Ba3BeN2O (P4/mmm)

This crystal was modelled from Ca3BeN2O (P4/mmm; itself a constructed crystal) by replacing Ca by Ba.

The geometry is from r2SCAN (VASP, 520 eV cutoff) under symmetry constraints. Single-point runs followed with the hybrid HSE06 (Quantum ESPRESSO) and rMGGAC (VASP). Values from PBEsol (Quantum ESPRESSO) follow a separate relaxation.

Computing times, on virtual CPUs of a shared Intel Xeon server
Method | k-points | One run
r2SCAN (VASP) | 6×6×3 | not given
PBEsol (Quantum ESPRESSO) | 6×6×3 | 2.4 min on 1 CPU
SCAN (GPAW) | 6×6×3 | not given
rMGGAC (VASP) | 6×6×3 | not given
B3LYP (Quantum ESPRESSO) | 4×4×2 | 4.7 min on 16 CPUs
HSE06 (Quantum ESPRESSO) | 4×4×2 | 4.8 min on 16 CPUs
One run is the wall time to compute the 7-atom cell from scratch, at fixed geometry with those k-points, plus any analysis of its bands, orbitals and charges, which differs between methods.

rMGGAC is the meta-GGA MGGAC with a revised correlation, which also depends on the kinetic energy density.

The crystal is tetragonal (P4/mmm). Its primitive cell in POSCAR format:
Ba3BeN2O
1.0
4.0528 0 0
0 4.0528 0
0 0 8.8032
Be N O Ba
1 2 1 3
Direct
0 0 0.5
0 0 0.3247
0 0 0.6753
0.5 0.5 0
0 0 0
0.5 0.5 0.2957
0.5 0.5 0.7043

Property | Method and value
Band gap (eV) | r2SCAN gives 0.77, HSE06 gives 1.40, PBEsol gives 0.44, rMGGAC gives 0.90
Formation energy (eV/atom) | r2SCAN gives −1.438, PBEsol gives −1.273
Volume per atom (Å³) | r2SCAN gives 20.66, PBEsol gives 20.22
Bulk modulus (GPa) | PBEsol gives 70
Harmonic-mean electron mass (m_e) | r2SCAN gives 0.525, PBEsol gives 0.492, rMGGAC gives 0.528
Harmonic-mean hole mass (m_e) | r2SCAN gives 0.90, PBEsol gives 0.82
Shear modulus (GPa) | PBEsol gives 20
Highest TO phonon at Γ (cm⁻¹) | PBEsol gives 1183

In r2SCAN the gap is indirect; the valence edge is mainly N p; the conduction edge is mainly Ba d. The hybrid B3LYP in the program Quantum ESPRESSO disagrees on the band gap, giving 1.91 eV.

At 0 K, r2SCAN finds no imaginary vibration at the zone centre, though PBEsol finds it unstable, with imaginary vibration at the zone centre (down to 25i cm⁻¹).